Relaxed structures from a DFT study of the aqueous cleavage of the Si-O bond of SiF3-OSi(NH2)3 (a cluster model of silicon oxynitride) by water (helped by H3PO4); 3 further explicit waters

They can include metastable forms and fragments. Learned potentials proposed many of the starting structures.

The reactants' complex (3 F, 17 H, 3 N, 9 O, 1 P and 2 Si atoms, singlet), relaxed in B3LYP-D4 in a continuum of water:
35
pbc="F F F"
N -1.425 2.734 2.548
Si -0.841 1.405 1.706
N -2.114 0.441 0.837
N -0.08 0.297 2.699
O -0.033 1.992 0.399
Si 1.136 2.481 -0.538
F 2.542 1.811 -0.25
F 1.384 4.036 -0.287
F 0.803 2.387 -2.081
O 0.332 -2.511 1.652
O -1.069 -1.645 -0.579
P -0.166 -1.256 -1.732
O 1.013 -0.324 -1.176
O 0.392 -2.382 -2.553
O -0.924 -0.269 -2.722
O -2.561 1.637 -1.732
O 2.67 -3.568 -1.719
O 2.706 -1.775 0.296
H -1.876 2.648 3.456
H -1.611 3.628 2.101
H -2.876 0.134 1.451
H -1.715 -0.421 0.362
H 0.078 -0.679 2.426
H 0.525 0.595 3.461
H -0.221 -2.268 0.873
H 1.24 -2.321 1.341
H 1.815 -3.187 -2.056
H -2.527 0.984 0.055
H 1.662 -0.802 -0.584
H 2.456 -4.471 -1.442
H -2.217 2.536 -1.865
H -3.419 1.625 -2.185
H -1.505 0.428 -2.309
H 3.582 -1.43 0.525
H 2.846 -2.491 -0.38

The products' complex (3 F, 17 H, 3 N, 9 O, 1 P and 2 Si atoms, singlet), relaxed in B3LYP-D4 in a continuum of water:
35
pbc="F F F"
N -1.132 3.381 2.053
Si -0.565 2.02 1.276
N 0.481 1.116 2.447
N 0.66 2.38 -0.025
O -1.706 1.081 0.705
Si 2.298 -1.212 -0.205
F 3.916 -1.463 -0.114
F 2.634 0.489 -0.119
F 2.056 -2.884 -0.294
O 1.579 -1.036 -1.703
O -3.082 -2.271 -2.394
P -1.892 -1.813 -1.42
O -2.161 -2.476 -0.106
O -0.611 -2.404 -2.15
O -1.795 -0.297 -1.405
O 1.4 -1.068 1.187
O -0.384 -2.933 1.854
O 0.127 1.219 -2.464
H -0.554 3.957 2.663
H -1.986 3.854 1.762
H -0.059 0.797 3.264
H 1.265 1.671 2.819
H 0.956 3.364 -0.022
H 1.523 1.798 0.043
H 1.342 -0.132 -2.002
H -3.039 -1.881 -3.284
H 0.901 0.24 1.992
H 0.821 -1.84 1.438
H 0.247 -1.9 -1.982
H -0.054 1.592 -3.339
H 0.314 2.157 -0.997
H -0.093 -3.853 1.773
H -1.042 -2.801 1.121
H -0.652 0.648 -2.228
H -1.713 0.498 -0.143

An intermediate (3 F, 17 H, 3 N, 9 O, 1 P and 2 Si atoms, singlet), relaxed in B3LYP-D4 in a continuum of water:
35
pbc="F F F"
N 2.112 0.637 -1.96
Si 0.373 1.124 -1.743
N -0.435 -0.474 -1.817
N -0.228 2.124 -2.928
O 0.348 1.696 -0.257
Si -0.501 1.727 1.179
F 0.955 2.036 2.014
F -1.096 3.098 1.829
F -1.976 1.558 0.331
O 2.757 -1.106 0.047
O -1.689 -2.011 2.3
P -0.453 -1.259 1.916
O -0.745 0.302 1.991
O 0.151 -1.583 0.566
O 0.63 -1.503 3.06
O -3.388 -2.56 0.257
O -3.152 -0.335 -1.327
O 2.748 0.089 2.593
H 2.302 0.174 -2.86
H 2.74 1.452 -1.922
H -0.184 -1.045 -2.635
H -1.494 -0.408 -1.789
H -0.145 3.138 -2.876
H -0.444 1.799 -3.869
H 2.435 -0.03 -1.185
H 1.833 -1.399 0.253
H -3.284 -1.143 -0.768
H -0.196 -1.026 -0.937
H 3.014 -0.638 0.868
H -3.007 0.382 -0.681
H -4.271 -2.67 0.639
H -2.792 -2.375 1.03
H 1.466 -0.969 2.942
H 3.385 0.287 3.296
H 2.233 0.911 2.446

An intermediate (3 F, 17 H, 3 N, 9 O, 1 P and 2 Si atoms, singlet), relaxed in B3LYP-D4 in a continuum of water:
35
pbc="F F F"
N 1.541 -0.6 -0.893
Si 1.467 -0.728 0.806
N 2.883 -1.35 1.459
N -0.01 -1.757 1.102
O 1.043 0.629 1.573
Si 1.235 2.179 2.054
F 0.23 2.749 3.197
F 2.398 1.848 3.201
F 2.271 3.124 1.229
O -2.36 1.749 1.256
O -2.148 -0.505 -0.129
P -2.077 -0.557 -1.636
O -1.91 0.911 -2.237
O -3.556 -0.936 -2.127
O -1.049 -1.486 -2.218
O 0.492 1.908 -1.589
O -0.273 -3.759 -0.924
O -0.044 2.763 0.847
H 0.805 -1.038 -1.458
H 2.452 -0.714 -1.338
H 3.386 -2.127 1.036
H 3.146 -1.2 2.43
H -0.158 -1.971 2.095
H 0.025 -2.656 0.576
H -2.342 0.911 0.712
H -3.089 2.279 0.899
H -0.878 -1.276 0.745
H -1.016 1.32 -2.056
H -3.633 -1.097 -3.082
H 1.019 2.421 -2.22
H 0.997 1.067 -1.403
H -0.573 -2.985 -1.466
H 0.544 -4.061 -1.348
H 0.172 2.541 -0.108
H -0.991 2.402 1.013

An intermediate (3 F, 17 H, 3 N, 9 O, 1 P and 2 Si atoms, singlet), relaxed in B3LYP-D4 in a continuum of water:
35
pbc="F F F"
N -0.011 2.383 1.378
Si -1.184 1.515 0.489
N -2.705 2.223 0.633
N -0.728 1.73 -1.288
O -0.935 -0.073 0.691
Si -1.85 -1.479 0.201
F -2.551 -2.896 -0.37
F -2.923 -0.528 -0.681
F -2.785 -1.49 1.583
O 2.33 3.036 -0.132
O 3.491 0.697 -0.373
P 2.433 -0.478 -0.351
O 3.169 -1.78 -0.447
O 1.359 -0.23 -1.403
O 1.734 -0.36 1.087
O 1.369 -3.74 0.062
O -0.6 -2.518 1.137
O -0.724 -1.602 -1.259
H 0.501 1.878 2.102
H -0.273 3.306 1.725
H 0.177 -1.078 -1.337
H -3.506 1.875 0.109
H -0.565 2.709 -1.55
H -1.447 1.368 -1.927
H 2.047 3.379 -0.994
H 3.072 1.616 -0.303
H -2.989 2.655 1.51
H 1.133 -4.155 -0.782
H 1.49 2.844 0.36
H 2.073 -3.071 -0.159
H 0.743 -0.348 1.043
H -0.985 -3.122 1.792
H 0.171 -3.011 0.662
H 0.144 1.191 -1.482
H -0.672 -2.448 -1.728

An intermediate (3 F, 17 H, 3 N, 9 O, 1 P and 2 Si atoms, singlet), relaxed in B3LYP-D4 in a continuum of water:
35
pbc="F F F"
N 0.007 2.433 1.329
Si -1.196 1.523 0.523
N -2.733 2.161 0.771
N -0.871 1.781 -1.285
O -0.872 -0.051 0.693
Si -1.791 -1.455 0.095
F -2.58 -2.845 -0.463
F -2.841 -0.428 -0.76
F -2.77 -1.437 1.467
O 2.341 2.962 -0.2
O 3.497 0.66 -0.349
P 2.489 -0.534 -0.28
O 3.212 -1.834 -0.362
O 1.448 -0.283 -1.422
O 1.701 -0.403 1.086
O 1.39 -3.834 0.134
O -0.627 -2.546 1.125
O -0.646 -1.574 -1.228
H 0.511 1.964 2.083
H -0.245 3.375 1.632
H 0.568 -0.88 -1.376
H -3.56 1.755 0.338
H -0.844 2.771 -1.557
H -1.593 1.329 -1.861
H 2.071 3.269 -1.08
H 3.062 1.586 -0.303
H -2.956 2.661 1.629
H 1.19 -4.268 -0.71
H 1.492 2.804 0.294
H 2.095 -3.17 -0.075
H 0.702 -0.318 1.002
H -1.059 -3.124 1.774
H 0.135 -3.06 0.687
H 0.03 1.358 -1.558
H -0.757 -2.349 -1.794

An intermediate (3 F, 17 H, 3 N, 9 O, 1 P and 2 Si atoms, singlet), relaxed in B3LYP-D4 in a continuum of water:
35
pbc="F F F"
N -1.601 2.735 -0.646
Si -1.39 1.802 0.746
N -0.659 2.739 1.939
N -3.144 1.388 1.207
O -0.69 0.343 0.717
Si -1.213 -1.168 -0.147
F -2.421 -0.246 -0.966
F -1.714 -2.563 -0.973
F -2.314 -1.482 1.113
O 1.374 -2.779 -2.667
O 3.736 1.624 0.325
P 2.769 0.374 0.197
O 3.625 -0.848 0.209
O 1.937 0.595 -1.093
O 1.785 0.436 1.419
O 2.165 -2.981 -0.203
O 0.061 -2.075 0.671
O -0.067 -0.793 -1.495
H -0.88 3.395 -0.929
H -2.12 2.382 -1.447
H 1.061 -0.014 -1.25
H -0.207 2.333 2.754
H -3.719 2.219 1.388
H -3.192 0.794 2.044
H 0.822 -3.52 -2.962
H 3.292 2.489 0.363
H -0.875 3.724 2.065
H 1.981 -3.02 -1.2
H 0.741 -2.086 -2.342
H 2.82 -2.224 -0.063
H 0.792 0.386 1.178
H 0.154 -1.869 1.611
H 1.223 -2.595 0.201
H -3.592 0.853 0.451
H -0.538 -0.347 -2.215

An intermediate (3 F, 17 H, 3 N, 9 O, 1 P and 2 Si atoms, singlet), relaxed in B3LYP-D4 in a continuum of water:
35
pbc="F F F"
N 0.051 2.463 1.342
Si -1.175 1.566 0.568
N -2.719 2.136 0.862
N -0.894 1.793 -1.24
O -0.833 -0.037 0.77
Si -1.89 -1.596 0.016
F -2.864 -2.779 -0.665
F -2.722 -0.325 -0.768
F -2.905 -1.404 1.352
O 2.453 2.91 -0.179
O 3.463 0.556 -0.423
P 2.34 -0.512 -0.251
O 3.096 -1.869 -0.428
O 1.353 -0.296 -1.448
O 1.613 -0.44 1.064
O 1.506 -3.76 0.271
O -0.845 -2.648 0.9
O -0.746 -1.615 -1.33
H 0.552 2.01 2.107
H -0.165 3.426 1.604
H 0.46 -0.875 -1.407
H -3.542 1.739 0.415
H -0.893 2.779 -1.528
H -1.623 1.312 -1.786
H 2.213 3.28 -1.043
H 3.106 1.517 -0.347
H -2.941 2.609 1.736
H 1.33 -4.401 -0.435
H 1.593 2.776 0.295
H 2.501 -2.671 -0.17
H 0.166 -0.264 0.969
H -1.181 -2.889 1.774
H 0.619 -3.351 0.49
H 0.008 1.383 -1.533
H -0.482 -2.519 -1.553

An intermediate (3 F, 17 H, 3 N, 9 O, 1 P and 2 Si atoms, singlet), relaxed in B3LYP-D4 in a continuum of water:
35
pbc="F F F"
N 0.379 2.708 0.844
Si -0.873 1.814 0.175
N -2.389 2.362 0.613
N -0.532 1.935 -1.621
O -0.805 0.159 0.425
Si -1.995 -1.226 -0.151
F -3.027 -2.456 -0.618
F -2.212 -0.349 -1.577
F -3.239 -0.373 0.593
O 2.187 2.206 -2.125
O 3.518 -1.851 0.371
P 2.512 -0.671 -0.043
O 1.495 -0.501 1.084
O 1.73 -1.165 -1.327
O 3.368 0.502 -0.389
O 0.54 -2.613 2.439
O -1.767 -2.022 1.525
O -0.591 -2.056 -0.694
H 1.321 2.698 0.46
H 0.372 2.968 1.828
H 0.805 -1.541 -1.123
H -3.188 1.735 0.662
H -0.957 1.138 -2.115
H 0.501 1.96 -1.851
H 2.443 1.932 -3.019
H 3.078 -2.665 0.672
H -2.637 3.348 0.604
H 0.889 -3.438 2.067
H 2.664 1.586 -1.515
H 1.041 -1.886 1.987
H 0.169 -0.161 0.735
H -2.26 -1.611 2.253
H -0.841 -2.302 1.877
H -0.933 2.788 -2.03
H -0.768 -2.951 -1.015
